Relaxed structures: F-43m LiAlSi(100) on Fm-3m CaSe(100)

2 cells of LiAlSi(100) on 2 of CaSe(100), with [001] along [001]; the film is strained by +0.2% and +0.2% in the plane and +0.0% along its normal. The learned potential PET-MAD placed the film on the substrate, for up to three pairs of terminations. DFT then relaxed up to 6 Å on each side of the interface, with the rest of the substrate held and the rest of the film rigid, and the same atoms of each slab alone.

The interface (16 Al, 14 Ca, 16 Li, 14 Se and 16 Si atoms), relaxed in r2SCAN+rVV10:
76
Lattice="4.1864 4.1864 0 -4.1864 4.1864 0 0 0 56" pbc="T T F"
Se -2.093 2.092 6.844
Se -2.093 6.279 6.844
Ca -4.186 4.185 6.956
Ca 0.001 4.185 6.956
Ca -2.093 2.093 9.809
Ca 2.094 2.093 9.809
Se -0.002 4.186 9.851
Se 4.185 4.186 9.851
Ca 0 0 12.789
Se -2.093 2.093 12.789
Se 2.093 2.093 12.789
Ca 0 4.186 12.789
Se 0 0 15.749
Ca -2.093 2.093 15.749
Ca 2.093 2.093 15.749
Se 0 4.186 15.749
Ca 0 0 18.709
Se -2.093 2.093 18.709
Se 2.093 2.093 18.709
Ca 0 4.186 18.709
Ca -2.093 6.259 21.634
Ca -2.093 2.11 21.651
Se 0.018 4.187 21.67
Se 4.168 4.187 21.67
Se -2.094 2.17 24.526
Ca 0.071 4.208 24.659
Ca 4.114 4.208 24.659
Se -2.094 6.26 24.664
Al -2.094 5.333 26.966
Li 2.092 6.197 27.024
Si -0.027 0.336 27.715
Si 0.025 4.522 27.715
Al 0.002 2.422 29.222
Li 2.092 4.496 29.215
Al -0.004 6.609 29.222
Li -2.094 4.454 29.386
Si -2.094 2.381 30.741
Si 2.092 2.44 30.729
Li -0.001 2.411 32.211
Al -2.095 4.504 32.211
Al 2.092 4.504 32.211
Li -0.001 6.597 32.211
Si -0.001 0.318 33.688
Si -0.001 4.504 33.688
Al -0.001 2.411 35.166
Li -2.095 4.504 35.166
Li 2.092 4.504 35.166
Al -0.001 6.597 35.166
Si -2.095 2.411 36.644
Si 2.092 2.411 36.644
Li -0.001 2.411 38.121
Al -2.095 4.504 38.121
Al 2.092 4.504 38.121
Li -0.001 6.597 38.121
Si -0.001 0.318 39.599
Si -0.001 4.504 39.599
Al -0.001 2.411 41.076
Li -2.095 4.504 41.076
Li 2.092 4.504 41.076
Al -0.001 6.597 41.076
Si -2.095 2.411 42.554
Si 2.092 2.411 42.554
Li -0.001 2.411 44.031
Al -2.095 4.504 44.031
Al 2.092 4.504 44.031
Li -0.001 6.597 44.031
Si 0.041 0.321 45.473
Si -0.037 4.507 45.491
Li 2.195 4.512 46.807
Al 0.021 2.408 47.014
Al 0.02 6.606 47.014
Li -2.067 4.51 47.106
Si -2.114 2.435 48.566
Si 2.068 2.402 48.567
Al 0.952 4.514 48.994
Li 0.14 0.317 49.195

The strained slab of F-43m LiAlSi(100) alone (16 Al, 16 Li and 16 Si atoms), relaxed in r2SCAN+rVV10:
48
Lattice="4.1864 4.1864 0 -4.1864 4.1864 0 0 0 35.84" pbc="T T F"
Li -2.093 2.275 6.815
Al -2.096 5.592 6.969
Si -0.024 0.344 7.435
Si 0.019 4.531 7.433
Li 2.09 4.509 8.948
Al 0.007 2.402 8.986
Al -0.012 6.588 8.986
Li -2.094 4.432 9.235
Si -2.096 2.386 10.54
Si 2.09 2.462 10.535
Li -0.003 2.424 12.009
Al -2.096 4.517 12.009
Al 2.09 4.517 12.009
Li -0.003 6.61 12.009
Si -0.003 0.331 13.486
Si -0.003 4.517 13.486
Al -0.003 2.424 14.964
Li -2.096 4.517 14.964
Li 2.09 4.517 14.964
Al -0.003 6.61 14.964
Si -2.096 2.424 16.441
Si 2.09 2.424 16.441
Li -0.003 2.424 17.919
Al -2.096 4.517 17.919
Al 2.09 4.517 17.919
Li -0.003 6.61 17.919
Si -0.003 0.331 19.396
Si -0.003 4.517 19.396
Al -0.003 2.424 20.874
Li -2.096 4.517 20.874
Li 2.09 4.517 20.874
Al -0.003 6.61 20.874
Si -2.096 2.424 22.352
Si 2.09 2.424 22.352
Li -0.003 2.424 23.829
Al -2.096 4.517 23.829
Al 2.09 4.517 23.829
Li -0.003 6.61 23.829
Si 0.039 0.333 25.271
Si -0.039 4.52 25.289
Li 2.193 4.525 26.605
Al 0.02 2.421 26.812
Al 0.018 6.619 26.812
Li -2.069 4.523 26.904
Si -2.115 2.447 28.364
Si 2.066 2.415 28.365
Al 0.95 4.527 28.792
Li 0.138 0.33 28.993

The interface (16 Al, 14 Ca, 16 Li, 14 Se and 16 Si atoms), relaxed in r2SCAN+rVV10:
76
Lattice="4.1864 4.1864 0 -4.1864 4.1864 0 0 0 57.6" pbc="T T F"
Se -2.093 2.092 7.058
Se -2.093 6.279 7.058
Ca -4.186 4.185 7.17
Ca 0.001 4.185 7.17
Ca -2.093 2.093 10.024
Ca 2.094 2.093 10.024
Se -0.002 4.186 10.065
Se 4.185 4.186 10.065
Ca 0 0 13.003
Se -2.093 2.093 13.003
Se 2.093 2.093 13.003
Ca 0 4.186 13.003
Se 0 0 15.963
Ca -2.093 2.093 15.963
Ca 2.093 2.093 15.963
Se 0 4.186 15.963
Ca 0 0 18.923
Se -2.093 2.093 18.923
Se 2.093 2.093 18.923
Ca 0 4.186 18.923
Ca -2.087 6.282 21.843
Ca -2.083 2.093 21.852
Se -4.179 4.188 21.885
Se 0.004 4.187 21.889
Se -2.065 6.29 24.681
Ca -0.042 0.051 24.863
Ca -0.053 4.14 24.884
Se 1.977 6.276 24.887
Si -0.938 2.07 27.016
Li 1.67 2.079 27.129
Li 0.856 6.246 28.243
Al -1.147 4.135 28.392
Al 3.039 4.216 28.418
Si 0.938 4.074 29.757
Si -3.244 4.209 29.762
Al 0.94 6.237 31.215
Al 0.932 2.051 31.263
Li -1.152 4.137 31.259
Li 3.032 4.146 31.265
Si -1.159 2.048 32.729
Si -1.159 6.234 32.729
Li 0.934 2.048 34.207
Al -1.159 4.141 34.207
Al 3.027 4.141 34.207
Li 0.934 6.234 34.207
Si -3.252 4.141 35.684
Si 0.934 4.141 35.684
Al 0.934 2.048 37.162
Li -1.159 4.141 37.162
Li 3.027 4.141 37.162
Al 0.934 6.234 37.162
Si -1.159 2.048 38.639
Si -1.159 6.234 38.639
Li 0.934 2.048 40.117
Al -1.159 4.141 40.117
Al 3.027 4.141 40.117
Li 0.934 6.234 40.117
Si -3.252 4.141 41.594
Si 0.934 4.141 41.594
Al 0.934 2.048 43.072
Li -1.159 4.141 43.072
Li 3.027 4.141 43.072
Al 0.934 6.234 43.072
Si -1.159 2.048 44.549
Si -1.159 6.234 44.549
Li 0.908 2.05 45.99
Li 0.963 6.237 45.989
Al -1.157 4.141 46.054
Al 3.03 4.139 46.058
Si -3.25 4.148 47.498
Si 0.933 4.146 47.498
Al 1.517 2.055 48.787
Al 0.337 6.241 48.775
Li -1.16 3.892 49.332
Li 3.027 4.408 49.328
Si -1.161 6.247 50.608

The strained slab of F-43m LiAlSi(100) alone (16 Al, 16 Li and 16 Si atoms), relaxed in r2SCAN+rVV10:
48
Lattice="4.1864 4.1864 0 -4.1864 4.1864 0 0 0 38.4" pbc="T T F"
Si -1.151 2.055 7.242
Li 1.178 2.054 8.395
Li 0.72 6.241 8.418
Al -1.139 3.52 9.094
Al 3.047 4.778 9.095
Si 0.955 4.146 10.32
Si -3.231 4.151 10.32
Al 0.948 2.056 11.797
Al 0.963 6.242 11.794
Li 3.048 4.123 11.857
Li -1.138 4.175 11.856
Si -1.138 2.056 13.292
Si -1.138 6.242 13.292
Li 0.956 2.056 14.77
Al -1.138 4.149 14.77
Al 3.049 4.149 14.77
Li 0.955 6.242 14.77
Si -3.231 4.149 16.247
Si 0.956 4.149 16.247
Al 0.956 2.056 17.724
Li -1.138 4.149 17.724
Li 3.049 4.149 17.724
Al 0.955 6.242 17.724
Si -1.138 2.056 19.202
Si -1.138 6.242 19.202
Li 0.956 2.056 20.68
Al -1.138 4.149 20.68
Al 3.049 4.149 20.68
Li 0.955 6.242 20.68
Si -3.231 4.149 22.157
Si 0.956 4.149 22.157
Al 0.956 2.056 23.635
Li -1.138 4.149 23.635
Li 3.049 4.149 23.635
Al 0.955 6.242 23.635
Si -1.138 2.056 25.112
Si -1.138 6.242 25.112
Li 0.929 2.058 26.553
Al -1.136 4.148 26.617
Al 3.051 4.147 26.621
Li 0.984 6.245 26.552
Si -3.229 4.156 28.061
Si 0.955 4.154 28.061
Al 0.358 6.249 29.337
Al 1.539 2.063 29.35
Li -1.139 3.899 29.895
Li 3.048 4.415 29.891
Si -1.14 6.255 31.171
